Relaxed structures from a DFT study of CHOH adsorbed on Ni/Si-terminated NiSi(010) (axes b < a < c)

They can include metastable forms and reference structures, such as a clean host or a free molecule. Learned potentials proposed many of the starting structures, and made any amorphous part.

A slab (CH2Ni40OSi40), relaxed in rev-vdW-DF2 with the first 32 atoms held:
84
Lattice="11.2008 0 0 -5.6004 10.3126 0 0 0 22.5" pbc="T T F"
Ni 1.742 0.04 6
Ni 7.342 0.04 6
Si -0.473 0.931 6
Si 5.128 0.931 6
Ni 1.058 2.618 6
Ni 6.659 2.618 6
Si 3.273 3.509 6
Si 8.873 3.509 6
Ni 1.742 5.196 6
Ni 7.343 5.196 6
Si -0.473 6.087 6
Si 5.128 6.087 6
Ni 1.058 7.774 6
Ni 6.659 7.774 6
Si -2.328 8.666 6
Si 3.273 8.666 6
Si 2.328 1.647 7.682
Si 7.928 1.647 7.682
Ni -1.058 2.538 7.682
Ni 4.542 2.538 7.682
Si 0.473 4.225 7.682
Si 6.073 4.225 7.682
Ni -1.742 5.117 7.682
Ni 3.858 5.117 7.682
Si -3.273 6.803 7.682
Si 2.328 6.803 7.682
Ni -1.058 7.695 7.682
Ni 4.542 7.695 7.682
Si 0.473 9.382 7.682
Si 6.073 9.382 7.682
Ni -1.742 10.273 7.682
Ni 3.858 10.273 7.682
Si 5.151 0.953 9.32
Ni 1.032 2.625 9.345
Si 3.257 3.521 9.348
Si 5.161 6.067 9.33
Ni 6.663 7.787 9.324
Si -2.359 8.669 9.326
Si 3.252 8.703 9.319
Ni 1.732 0.055 9.352
Ni 7.356 0.059 9.363
Si -0.493 0.919 9.394
Ni 6.671 2.628 9.357
Si 8.873 3.509 9.369
Ni 1.738 5.204 9.372
Ni 7.344 5.208 9.403
Si -0.468 6.084 9.354
Ni 1.061 7.788 9.374
Ni 4.558 7.703 10.879
Ni -1.735 10.298 10.944
Si 2.334 1.665 11.005
Ni 4.515 2.528 11.005
Si 0.431 4.198 11.033
Si 6.04 4.194 11.04
Ni 3.895 5.138 11.038
Si 2.382 6.816 11.025
Ni -1.079 7.705 10.973
Si 0.431 9.412 11.003
Si 7.931 1.597 11.078
Ni -1.102 2.524 11.082
Ni -1.767 5.136 11.052
Si -3.275 6.87 11.071
Si 6.116 9.341 11.062
Ni 3.913 10.23 11.152
Ni 1.747 5.225 12.516
Ni 1.023 7.814 12.483
Ni 7.308 0.013 12.591
Ni 1.814 0.107 12.561
Ni 6.596 2.608 12.572
Ni 1.094 2.666 12.576
Si 3.217 3.501 12.649
Si 8.681 3.531 12.64
Ni 7.231 5.285 12.551
Si -0.375 6.068 12.621
Si 5.151 0.838 12.696
Si -0.329 0.935 12.693
Si 5.09 6.231 12.691
Ni 6.798 7.883 12.713
Si 3.191 8.535 12.711
Si -2.256 8.729 12.679
C 4.295 7.507 13.96
O 5.542 8.194 14.352
H 5.379 9.161 14.452
H 3.761 7.171 14.863

A slab (CH2Ni40OSi40), relaxed in rev-vdW-DF2 with the first 32 atoms held:
84
Lattice="11.2008 0 0 -5.6004 10.3126 0 0 0 22.5" pbc="T T F"
Ni 1.742 0.04 6
Ni 7.342 0.04 6
Si -0.473 0.931 6
Si 5.128 0.931 6
Ni 1.058 2.618 6
Ni 6.659 2.618 6
Si 3.273 3.509 6
Si 8.873 3.509 6
Ni 1.742 5.196 6
Ni 7.343 5.196 6
Si -0.473 6.087 6
Si 5.128 6.087 6
Ni 1.058 7.774 6
Ni 6.659 7.774 6
Si -2.328 8.666 6
Si 3.273 8.666 6
Si 2.328 1.647 7.682
Si 7.928 1.647 7.682
Ni -1.058 2.538 7.682
Ni 4.542 2.538 7.682
Si 0.473 4.225 7.682
Si 6.073 4.225 7.682
Ni -1.742 5.117 7.682
Ni 3.858 5.117 7.682
Si -3.273 6.803 7.682
Si 2.328 6.803 7.682
Ni -1.058 7.695 7.682
Ni 4.542 7.695 7.682
Si 0.473 9.382 7.682
Si 6.073 9.382 7.682
Ni -1.742 10.273 7.682
Ni 3.858 10.273 7.682
Si -0.445 0.911 9.339
Si 5.144 0.914 9.346
Ni 6.65 2.628 9.34
Si 3.262 3.534 9.335
Si 8.834 3.527 9.311
Ni 7.33 5.223 9.345
Si -0.453 6.113 9.325
Ni 1.747 0.043 9.354
Ni 7.344 0.032 9.386
Ni 1.066 2.628 9.365
Ni 1.762 5.217 9.36
Si 5.1 6.095 9.394
Ni 1.074 7.786 9.367
Ni 6.643 7.792 9.37
Si -2.337 8.681 9.354
Si 3.278 8.651 9.371
Ni -1.078 2.542 10.914
Ni 4.542 2.548 10.939
Si 2.342 1.62 11.031
Si 7.973 1.655 10.996
Si 6.071 4.224 11.028
Si 0.424 4.265 10.975
Ni -1.733 5.14 10.964
Si -3.272 6.804 11.024
Ni -1.081 7.689 11.009
Ni 3.868 10.267 11.019
Ni 3.892 5.082 11.144
Si 2.341 6.767 11.083
Ni 4.522 7.699 11.095
Si 0.437 9.373 11.057
Si 6.091 9.398 11.096
Ni -1.713 10.286 11.06
Ni 0.956 2.673 12.446
Ni 6.758 2.683 12.521
Ni 7.267 0.139 12.555
Si 8.909 3.499 12.648
Ni 1.721 5.147 12.578
Ni 7.394 5.21 12.556
Ni 1.022 7.788 12.575
Ni 6.684 7.797 12.597
Si -2.421 8.654 12.621
Ni 1.723 0.123 12.689
Si -0.455 0.943 12.656
Si 5.104 1.107 12.725
Si 3.161 3.315 12.732
Si -0.407 6.016 12.666
Si 5.266 6.055 12.704
Si 3.115 8.7 12.661
C 3.893 1.942 13.99
O 2.839 1.05 14.446
H 2.159 1.577 14.914
H 4.427 2.372 14.856

A slab (CH2Ni40OSi40), relaxed in rev-vdW-DF2 with the first 32 atoms held:
84
Lattice="11.2008 0 0 -5.6004 10.3126 0 0 0 22.5" pbc="T T F"
Ni 1.742 0.04 6
Ni 7.342 0.04 6
Si -0.473 0.931 6
Si 5.128 0.931 6
Ni 1.058 2.618 6
Ni 6.659 2.618 6
Si 3.273 3.509 6
Si 8.873 3.509 6
Ni 1.742 5.196 6
Ni 7.343 5.196 6
Si -0.473 6.087 6
Si 5.128 6.087 6
Ni 1.058 7.774 6
Ni 6.659 7.774 6
Si -2.328 8.666 6
Si 3.273 8.666 6
Si 2.328 1.647 7.682
Si 7.928 1.647 7.682
Ni -1.058 2.538 7.682
Ni 4.542 2.538 7.682
Si 0.473 4.225 7.682
Si 6.073 4.225 7.682
Ni -1.742 5.117 7.682
Ni 3.858 5.117 7.682
Si -3.273 6.803 7.682
Si 2.328 6.803 7.682
Ni -1.058 7.695 7.682
Ni 4.542 7.695 7.682
Si 0.473 9.382 7.682
Si 6.073 9.382 7.682
Ni -1.742 10.273 7.682
Ni 3.858 10.273 7.682
Ni 7.372 0.042 9.348
Si 5.145 0.946 9.345
Si 3.245 3.489 9.331
Ni 1.742 5.205 9.325
Si -0.436 6.091 9.322
Si 5.146 6.125 9.324
Si -2.352 8.686 9.317
Ni 1.731 0.046 9.356
Si -0.469 0.934 9.366
Ni 1.06 2.635 9.402
Ni 6.666 2.63 9.371
Si 8.87 3.504 9.354
Ni 7.34 5.205 9.376
Ni 1.075 7.794 9.351
Ni 6.644 7.797 9.363
Si 3.302 8.652 9.4
Ni 3.842 5.123 10.892
Ni -1.069 7.715 10.937
Si 2.355 1.616 11.041
Si 7.972 1.628 11.035
Ni 4.506 2.553 11.035
Si 6.015 4.237 11.026
Ni -1.72 5.129 10.966
Si -3.233 6.832 11.003
Si 0.453 9.404 10.998
Ni -1.721 10.265 10.999
Ni -1.031 2.555 11.052
Si 0.472 4.288 11.067
Si 2.29 6.765 11.056
Si 6.071 9.332 11.078
Ni 3.904 10.269 11.076
Ni 4.492 7.648 11.165
Ni 6.655 2.647 12.516
Ni 7.377 5.232 12.483
Ni 0.978 7.844 12.54
Ni 1.802 0.029 12.575
Ni 7.301 0.086 12.568
Si 5.178 0.924 12.648
Si -0.283 0.959 12.639
Ni 1.167 2.713 12.559
Si 8.781 3.49 12.634
Ni 6.693 7.747 12.591
Si 3.31 3.636 12.696
Ni 1.615 5.302 12.691
Si 5.207 5.953 12.721
Si -0.542 6.149 12.674
Si -2.35 8.57 12.697
Si 3.113 8.666 12.67
C 4.12 4.9 13.969
O 2.925 5.685 14.354
H 4.665 4.574 14.869
H 2.515 5.258 15.131

A slab (CH2Ni40OSi40), relaxed in rev-vdW-DF2 with the first 32 atoms held:
84
Lattice="11.2008 0 0 -5.6004 10.3126 0 0 0 22.5" pbc="T T F"
Ni 1.742 0.04 6
Ni 7.342 0.04 6
Si -0.473 0.931 6
Si 5.128 0.931 6
Ni 1.058 2.618 6
Ni 6.659 2.618 6
Si 3.273 3.509 6
Si 8.873 3.509 6
Ni 1.742 5.196 6
Ni 7.343 5.196 6
Si -0.473 6.087 6
Si 5.128 6.087 6
Ni 1.058 7.774 6
Ni 6.659 7.774 6
Si -2.328 8.666 6
Si 3.273 8.666 6
Si 2.328 1.647 7.682
Si 7.928 1.647 7.682
Ni -1.058 2.538 7.682
Ni 4.542 2.538 7.682
Si 0.473 4.225 7.682
Si 6.073 4.225 7.682
Ni -1.742 5.117 7.682
Ni 3.858 5.117 7.682
Si -3.273 6.803 7.682
Si 2.328 6.803 7.682
Ni -1.058 7.695 7.682
Ni 4.542 7.695 7.682
Si 0.473 9.382 7.682
Si 6.073 9.382 7.682
Ni -1.742 10.273 7.682
Ni 3.858 10.273 7.682
Si 3.244 3.487 9.339
Si 8.86 3.491 9.346
Ni 7.354 5.202 9.341
Si -0.46 6.113 9.336
Si 5.174 6.108 9.306
Ni 6.677 7.806 9.346
Si 3.254 8.691 9.324
Ni 7.327 0.048 9.368
Ni 1.761 0.052 9.368
Si -0.461 0.947 9.354
Si 5.124 0.914 9.371
Ni 1.055 2.624 9.353
Ni 6.66 2.614 9.384
Ni 1.736 5.202 9.364
Ni 1.039 7.798 9.36
Si -2.293 8.67 9.399
Ni -1.739 5.127 10.939
Ni 3.877 5.125 10.903
Ni 4.532 2.527 11.014
Si 0.464 4.195 11.034
Si 6.023 4.234 10.994
Si -3.275 6.799 11.031
Si 2.371 6.842 10.976
Ni 4.532 7.717 10.956
Si 6.067 9.391 11.027
Ni 3.88 10.27 11.008
Si 7.962 1.638 11.061
Si 2.304 1.661 11.101
Ni -1.086 2.55 11.057
Si 0.458 9.338 11.081
Ni -1.724 10.278 11.098
Ni -1.096 7.652 11.158
Ni 1.849 5.25 12.449
Ni 7.232 5.261 12.523
Ni 7.38 0.043 12.575
Ni 1.708 0.064 12.606
Si -0.393 0.928 12.636
Si 5.288 0.963 12.648
Ni 6.725 2.721 12.554
Si 5.076 6.079 12.646
Ni 1.079 7.724 12.581
Ni 6.595 7.79 12.551
Ni 1.085 2.704 12.697
Si 3.264 3.518 12.658
Si 8.883 3.681 12.719
Si -0.355 5.88 12.736
Si -2.48 8.632 12.707
Si 3.213 8.583 12.675
C -1.09 4.52 13.989
O 0.028 3.706 14.449
H -1.615 4.964 14.854
H -0.313 3.041 15.081

A slab (CH2Ni40OSi40), relaxed in rev-vdW-DF2 with the first 32 atoms held:
84
Lattice="11.2008 0 0 -5.6004 10.3126 0 0 0 22.5" pbc="T T F"
Ni 1.742 0.04 6
Ni 7.342 0.04 6
Si -0.473 0.931 6
Si 5.128 0.931 6
Ni 1.058 2.618 6
Ni 6.659 2.618 6
Si 3.273 3.509 6
Si 8.873 3.509 6
Ni 1.742 5.196 6
Ni 7.343 5.196 6
Si -0.473 6.087 6
Si 5.128 6.087 6
Ni 1.058 7.774 6
Ni 6.659 7.774 6
Si -2.328 8.666 6
Si 3.273 8.666 6
Si 2.328 1.647 7.682
Si 7.928 1.647 7.682
Ni -1.058 2.538 7.682
Ni 4.542 2.538 7.682
Si 0.473 4.225 7.682
Si 6.073 4.225 7.682
Ni -1.742 5.117 7.682
Ni 3.858 5.117 7.682
Si -3.273 6.803 7.682
Si 2.328 6.803 7.682
Ni -1.058 7.695 7.682
Ni 4.542 7.695 7.682
Si 0.473 9.382 7.682
Si 6.073 9.382 7.682
Ni -1.742 10.273 7.682
Ni 3.858 10.273 7.682
Ni 1.755 0.052 9.342
Si -0.459 0.936 9.341
Ni 6.645 2.615 9.32
Si 3.257 3.51 9.348
Si 8.86 3.531 9.345
Si 5.162 6.061 9.322
Ni 6.67 7.786 9.349
Si 3.24 8.685 9.316
Ni 7.331 0.049 9.372
Si 5.114 0.925 9.358
Ni 1.053 2.634 9.352
Ni 1.747 5.212 9.371
Ni 7.345 5.216 9.401
Si -0.48 6.111 9.374
Ni 1.061 7.79 9.41
Si -2.321 8.678 9.361
Ni 4.547 7.684 10.876
Si 7.929 1.653 11.017
Ni -1.089 2.541 10.993
Ni 4.508 2.515 11.021
Si 6.072 4.133 11.015
Si 0.435 4.22 11.021
Ni 3.902 5.108 11.034
Si 6.065 9.398 11
Ni 3.884 10.275 11.019
Si 2.309 1.628 11.052
Ni -1.738 5.149 11.062
Si 2.411 6.807 11.057
Si -3.297 6.853 11.092
Ni -1.092 7.725 11.088
Si 0.446 9.406 11.07
Ni -1.746 10.277 11.068
Ni 1.747 5.213 12.539
Ni 7.341 5.189 12.518
Ni 1.656 0.096 12.606
Ni 7.365 0.095 12.579
Ni 6.68 2.629 12.605
Ni 1.019 2.653 12.566
Si 3.16 3.466 12.649
Si 5.258 5.982 12.63
Si -0.324 6.11 12.634
Ni 1.154 7.835 12.551
Si -0.475 0.948 12.688
Si 5.208 0.914 12.706
Si 8.816 3.465 12.677
Ni 6.467 7.855 12.665
Si -2.528 8.665 12.683
Si 3.314 8.724 12.685
C 4.737 7.99 13.762
H 3.344 6.376 14.037
O 4.336 6.516 14.119
H 4.997 8.443 14.729
